Relaxed structures: P63/mmc Ta4AlC3(0001) on Pbam Bi2Al4O9(100)

11 cells of Ta4AlC3(0001) on 2 of Bi2Al4O9(100), with [5-4-10] along [010]; the film is strained by +2.6% and −3.3% in the plane and +0.5% along its normal. The learned potential PET-MAD placed the film on the substrate, for up to three pairs of terminations. DFT then relaxed up to 6 Å on each side of the interface, with the rest of the substrate held and the rest of the film rigid, and the same atoms of each slab alone.

The strained slab of P63/mmc Ta4AlC3(0001) alone (11 Al, 33 C and 44 Ta atoms), relaxed in r2SCAN+rVV10:
88
Lattice="0 8.1016 0 -11.3532 0 0 0 0 23.04" pbc="T T F"
Ta -3.114 0.18 6.63
Ta -6.21 0.917 6.63
Ta -9.307 1.653 6.63
Ta -1.05 2.39 6.63
Ta -4.146 3.127 6.63
Ta -7.242 3.863 6.63
Ta -10.339 4.599 6.63
Ta -2.082 5.336 6.63
Ta -5.178 6.073 6.63
Ta -8.275 6.809 6.63
Ta -0.018 7.546 6.63
C -7.939 0.445 7.783
C -11.036 1.181 7.783
C -2.779 1.918 7.783
C -5.875 2.654 7.783
C -8.971 3.391 7.783
C -0.715 4.127 7.783
C -3.811 4.864 7.783
C -6.907 5.6 7.783
C -10.004 6.337 7.783
C -1.747 7.073 7.783
C -4.843 7.81 7.783
Ta -1.407 0.706 9.082
Ta -4.503 1.442 9.082
Ta -7.6 2.179 9.082
Ta -10.696 2.915 9.082
Ta -2.439 3.651 9.082
Ta -5.536 4.388 9.082
Ta -8.632 5.125 9.082
Ta -0.375 5.861 9.082
Ta -3.471 6.598 9.082
Ta -6.568 7.334 9.082
Ta -9.664 8.071 9.082
C -3.136 0.236 10.428
C -6.232 0.972 10.428
C -9.329 1.709 10.428
C -1.072 2.445 10.428
C -4.168 3.182 10.428
C -7.264 3.918 10.428
C -10.361 4.655 10.428
C -2.104 5.391 10.428
C -5.2 6.128 10.428
C -8.296 6.864 10.428
C -0.04 7.601 10.428
Ta -7.961 0.5 11.747
Ta -11.057 1.236 11.747
Ta -2.8 1.973 11.747
Ta -5.896 2.709 11.747
Ta -8.993 3.446 11.747
Ta -0.736 4.183 11.747
Ta -3.832 4.919 11.747
Ta -6.929 5.655 11.747
Ta -10.025 6.392 11.747
Ta -1.768 7.128 11.747
Ta -4.864 7.865 11.747
C -9.688 0.021 13.039
C -1.431 0.758 13.039
C -4.528 1.494 13.039
C -7.624 2.231 13.039
C -10.72 2.967 13.039
C -2.463 3.704 13.039
C -5.56 4.44 13.039
C -8.656 5.177 13.039
C -0.399 5.913 13.039
C -3.495 6.65 13.039
C -6.592 7.386 13.039
Ta -3.164 0.286 14.241
Ta -6.261 1.023 14.241
Ta -9.357 1.759 14.241
Ta -1.1 2.496 14.241
Ta -4.196 3.232 14.241
Ta -7.293 3.969 14.241
Ta -10.389 4.705 14.241
Ta -2.132 5.442 14.241
Ta -5.229 6.178 14.241
Ta -8.325 6.915 14.241
Ta -0.068 7.651 14.241
Al -7.981 0.558 16.438
Al -11.077 1.294 16.438
Al -2.82 2.031 16.438
Al -5.917 2.767 16.438
Al -9.013 3.504 16.438
Al -0.756 4.24 16.438
Al -3.852 4.977 16.438
Al -6.949 5.713 16.438
Al -10.045 6.45 16.438
Al -1.788 7.186 16.438
Al -4.885 7.923 16.438

The interface (51 Al, 20 Bi, 33 C, 90 O and 44 Ta atoms), relaxed in r2SCAN+rVV10:
238
Lattice="0 8.1016 0 -11.3532 0 0 0 0 46.08" pbc="T T F"
Bi -11.352 1.064 6.652
Bi -5.675 1.064 6.652
O -5.676 7.503 7.865
O 0.001 7.503 7.865
O -9.983 1.789 7.976
O -7.049 1.779 7.98
O -4.306 1.789 7.976
O -1.372 1.779 7.98
O -8.516 7.452 8.066
O -2.84 7.452 8.066
Al -8.516 2.262 8.749
Al -2.839 2.262 8.749
Al -9.917 7.83 9.03
Al -7.113 7.832 9.026
Al -4.24 7.83 9.03
Al -1.436 7.832 9.026
O -8.516 3.84 9.37
O -2.839 3.84 9.37
O -5.678 0.478 10.103
O -0.001 0.478 10.103
O -8.52 0.953 10.07
O -2.843 0.953 10.07
O -9.905 6.399 10.171
O -7.126 6.402 10.172
O -4.228 6.399 10.171
O -1.449 6.402 10.172
Al -8.514 5.299 10.295
Al -2.838 5.299 10.295
Bi -5.677 2.693 10.421
Bi 0 2.693 10.421
Bi -5.677 6.749 11.696
Bi -0.001 6.749 11.696
Al -8.516 1.318 11.841
Al -2.839 1.318 11.841
O -5.676 4.592 11.883
O 0 4.592 11.883
O -9.947 2.356 12.02
O -7.085 2.356 12.017
O -4.27 2.356 12.02
O -1.408 2.356 12.017
O -8.515 4.758 11.964
O -2.839 4.758 11.964
O -8.515 0 12.984
O -2.838 0 12.984
Al -9.876 4.051 12.984
Al -7.154 4.051 12.984
Al -4.199 4.051 12.984
Al -1.477 4.051 12.984
O -8.515 3.345 14.042
O -2.838 3.345 14.042
O -9.932 5.721 13.958
O -7.098 5.721 13.958
O -4.256 5.721 13.958
O -1.421 5.721 13.958
O -5.677 3.496 14.086
O 0 3.496 14.086
Al -8.515 6.788 14.129
Al -2.838 6.788 14.129
Bi -5.677 1.337 14.269
Bi 0 1.337 14.269
Bi -5.677 5.388 15.548
Bi 0 5.388 15.548
Al -8.515 2.737 15.687
Al -2.838 2.737 15.687
O -5.677 7.547 15.731
O 0 7.547 15.731
O -8.515 7.396 15.775
O -2.838 7.396 15.775
O -9.932 1.67 15.858
O -7.098 1.67 15.858
O -4.256 1.67 15.858
O -1.421 1.67 15.858
Al -9.876 0 16.832
Al -7.154 0 16.832
Al -4.199 0 16.832
Al -1.477 0 16.832
O -8.515 4.051 16.832
O -2.838 4.051 16.832
O -9.932 6.432 17.806
O -7.098 6.432 17.806
O -4.256 6.432 17.806
O -1.421 6.432 17.806
O -5.677 0.554 17.934
O 0 0.554 17.934
O -8.515 0.706 17.89
O -2.838 0.706 17.89
Al -8.515 5.364 17.977
Al -2.838 5.364 17.977
Bi -5.677 2.713 18.117
Bi 0 2.713 18.117
Bi -5.677 6.764 19.395
Bi 0 6.764 19.395
Al -8.515 1.313 19.535
Al -2.838 1.313 19.535
O -5.677 4.605 19.578
O 0 4.605 19.578
O -8.515 4.757 19.622
O -2.838 4.757 19.622
O -9.932 2.381 19.706
O -7.098 2.381 19.706
O -4.256 2.381 19.706
O -1.421 2.381 19.706
O -8.515 0 20.68
O -2.838 0 20.68
Al -9.876 4.051 20.68
Al -7.154 4.051 20.68
Al -4.199 4.051 20.68
Al -1.477 4.051 20.68
O -7.078 5.743 21.609
O -1.403 5.739 21.64
O -8.515 3.343 21.688
O -2.843 3.335 21.712
O -4.271 5.745 21.657
O -9.935 5.756 21.661
O -11.345 3.5 21.801
O -5.671 3.52 21.792
Al -8.497 6.782 21.831
Al -2.827 6.777 21.807
Bi -0.028 1.324 22.011
Bi -5.674 1.368 21.973
Bi -5.696 5.424 23.223
Al -8.579 2.813 23.346
Bi -11.335 5.395 23.261
Al -2.862 2.772 23.38
O -9.888 1.636 23.512
O -4.25 1.666 23.522
O -1.471 1.679 23.541
O -7.132 1.793 23.512
O -5.744 7.642 23.524
O -8.386 7.112 23.635
O -2.847 7.182 23.564
O 0 7.624 23.555
O -2.888 4.226 24.319
O -8.771 4.263 24.252
Al -7.146 0.36 24.579
Al -9.957 0.217 24.69
Al -4.283 0.189 24.658
Al -1.479 0.217 24.676
Al -2.86 5.832 24.848
Al -8.528 5.795 24.951
O -10.05 6.421 25.52
O -4.377 6.421 25.459
O -1.392 6.427 25.539
O -8.512 0.568 25.644
O -2.897 0.663 25.645
O -5.754 0.505 25.798
O -0.039 0.647 25.83
O -7.137 5.777 25.981
Bi -5.748 6.875 26.986
Bi -0.011 7.024 27.008
Al -3.284 0.737 29.17
Al -6.648 0.113 29.348
Al -0.467 1.503 29.267
Al -8.543 2.258 29.278
Al -5.731 2.842 29.286
Al -2.329 3.517 29.257
Al -10.661 4.425 29.293
Al -7.792 4.939 29.262
Al -4.285 5.776 29.276
Al -1.51 6.308 29.344
Al -9.514 7.168 29.269
Ta -9.967 0.941 31.449
Ta -1.717 0.183 31.499
Ta -3.8 2.4 31.486
Ta -0.684 3.142 31.547
Ta -5.859 4.62 31.478
Ta -11.007 6.085 31.518
Ta -7.902 6.815 31.503
Ta -4.798 7.567 31.451
Ta -6.9 1.684 31.578
Ta -8.955 3.871 31.567
Ta -2.754 5.305 31.559
C -8.265 0.448 32.721
C -5.146 1.191 32.712
C -2.067 1.917 32.715
C -10.316 2.651 32.733
C -7.208 3.419 32.747
C -4.146 4.125 32.723
C -1.013 4.879 32.746
C -9.279 5.625 32.732
C -6.163 6.361 32.701
C -3.094 7.081 32.71
C -11.334 7.838 32.704
Ta -3.431 0.712 34
Ta -0.329 1.45 33.999
Ta -8.601 2.181 34.023
Ta -5.489 2.932 34.005
Ta -2.401 3.649 34.014
Ta -10.656 4.402 34.017
Ta -7.551 5.136 34.004
Ta -4.461 5.875 33.989
Ta -1.366 6.607 34.002
Ta -9.616 7.349 33.992
Ta -6.519 8.08 33.999
C -1.7 0.241 35.335
C -9.957 0.977 35.335
C -6.86 1.714 35.335
C -3.764 2.45 35.335
C -0.668 3.187 35.335
C -8.925 3.923 35.335
C -5.828 4.66 35.335
C -2.732 5.396 35.335
C -10.989 6.133 35.335
C -7.893 6.87 35.335
C -4.796 7.606 35.335
Ta -8.221 0.517 36.661
Ta -5.125 1.253 36.661
Ta -2.029 1.99 36.661
Ta -10.286 2.726 36.661
Ta -7.189 3.463 36.661
Ta -4.093 4.199 36.661
Ta -0.997 4.936 36.661
Ta -9.253 5.672 36.661
Ta -6.157 6.409 36.661
Ta -3.061 7.145 36.661
Ta -11.318 7.882 36.661
C -6.499 0.039 37.949
C -3.403 0.775 37.949
C -0.306 1.512 37.949
C -8.563 2.248 37.949
C -5.467 2.985 37.949
C -2.37 3.721 37.949
C -10.627 4.458 37.949
C -7.531 5.194 37.949
C -4.435 5.931 37.949
C -1.338 6.667 37.949
C -9.595 7.404 37.949
Ta -1.677 0.297 39.159
Ta -9.934 1.034 39.159
Ta -6.838 1.77 39.159
Ta -3.741 2.507 39.159
Ta -0.645 3.243 39.159
Ta -8.902 3.98 39.159
Ta -5.806 4.716 39.159
Ta -2.709 5.453 39.159
Ta -10.966 6.189 39.159
Ta -7.87 6.926 39.159
Ta -4.773 7.662 39.159

The strained slab of P63/mmc Ta4AlC3(0001) alone (11 Al, 33 C and 44 Ta atoms), relaxed in r2SCAN+rVV10:
88
Lattice="0 8.1016 0 -11.3532 0 0 0 0 23.04" pbc="T T F"
Al -3.551 0.713 6.542
Al -0.456 1.45 6.542
Al -8.711 2.186 6.542
Al -5.616 2.923 6.542
Al -2.518 3.659 6.542
Al -10.776 4.395 6.542
Al -7.68 5.132 6.542
Al -4.583 5.869 6.542
Al -1.488 6.605 6.542
Al -9.744 7.342 6.542
Al -6.648 8.078 6.542
Ta -1.833 0.243 8.794
Ta -10.09 0.979 8.794
Ta -6.994 1.716 8.794
Ta -3.897 2.452 8.794
Ta -0.801 3.189 8.794
Ta -9.058 3.925 8.794
Ta -5.962 4.662 8.794
Ta -2.865 5.398 8.794
Ta -11.122 6.135 8.794
Ta -8.026 6.871 8.794
Ta -4.929 7.608 8.794
C -8.36 0.507 10.001
C -5.263 1.244 10.001
C -2.167 1.98 10.001
C -10.424 2.717 10.001
C -7.328 3.454 10.001
C -4.231 4.19 10.001
C -1.135 4.927 10.001
C -9.392 5.663 10.001
C -6.296 6.4 10.001
C -3.199 7.136 10.001
C -0.103 7.873 10.001
Ta -6.635 0.032 11.284
Ta -3.539 0.768 11.284
Ta -0.442 1.504 11.284
Ta -8.699 2.241 11.284
Ta -5.603 2.978 11.284
Ta -2.507 3.714 11.284
Ta -10.763 4.45 11.284
Ta -7.667 5.187 11.284
Ta -4.571 5.924 11.284
Ta -1.474 6.66 11.284
Ta -9.731 7.397 11.284
C -1.81 0.293 12.615
C -10.067 1.029 12.615
C -6.971 1.766 12.615
C -3.874 2.502 12.615
C -0.778 3.239 12.615
C -9.035 3.975 12.615
C -5.938 4.712 12.615
C -2.842 5.448 12.615
C -11.099 6.185 12.615
C -8.003 6.921 12.615
C -4.906 7.658 12.615
Ta -8.331 0.569 13.941
Ta -5.235 1.305 13.941
Ta -2.139 2.042 13.941
Ta -10.396 2.778 13.941
Ta -7.299 3.515 13.941
Ta -4.203 4.251 13.941
Ta -1.107 4.988 13.941
Ta -9.364 5.724 13.941
Ta -6.267 6.461 13.941
Ta -3.171 7.197 13.941
Ta -0.074 7.934 13.941
C -6.609 0.091 15.229
C -3.513 0.827 15.229
C -0.416 1.564 15.229
C -8.673 2.3 15.229
C -5.577 3.037 15.229
C -2.481 3.773 15.229
C -10.738 4.51 15.229
C -7.641 5.246 15.229
C -4.545 5.983 15.229
C -1.448 6.719 15.229
C -9.705 7.456 15.229
Ta -1.787 0.349 16.439
Ta -10.044 1.086 16.439
Ta -6.948 1.822 16.439
Ta -3.851 2.559 16.439
Ta -0.755 3.295 16.439
Ta -9.012 4.032 16.439
Ta -5.916 4.768 16.439
Ta -2.819 5.505 16.439
Ta -11.076 6.241 16.439
Ta -7.98 6.978 16.439
Ta -4.883 7.714 16.439
